Relaxed crystal structures

Zr2Pd3Cd (P4mm), relaxed in r2SCAN:
{"group": "P4mm", "cell": {"a": 3.499, "c": 8.851}, "sites": [["Zr", "1a", 0, 0, 0], ["Zr", "1b", 0.5, 0.5, 0.4647], ["Pd", "1a", 0, 0, 0.316], ["Pd", "1a", 0, 0, 0.6408], ["Pd", "1b", 0.5, 0.5, 0.1384], ["Cd", "1b", 0.5, 0.5, 0.8014]]}

MgZr2In3 (Cmmm), relaxed in r2SCAN:
{"group": "Cmmm", "cell": {"a": 4.235, "b": 13.764, "c": 4.479}, "sites": [["Mg", "2a", 0, 0, 0], ["Zr", "4j", 0, 0.1609, 0.5], ["In", "2c", 0.5, 0, 0.5], ["In", "4i", 0, 0.3294, 0]]}
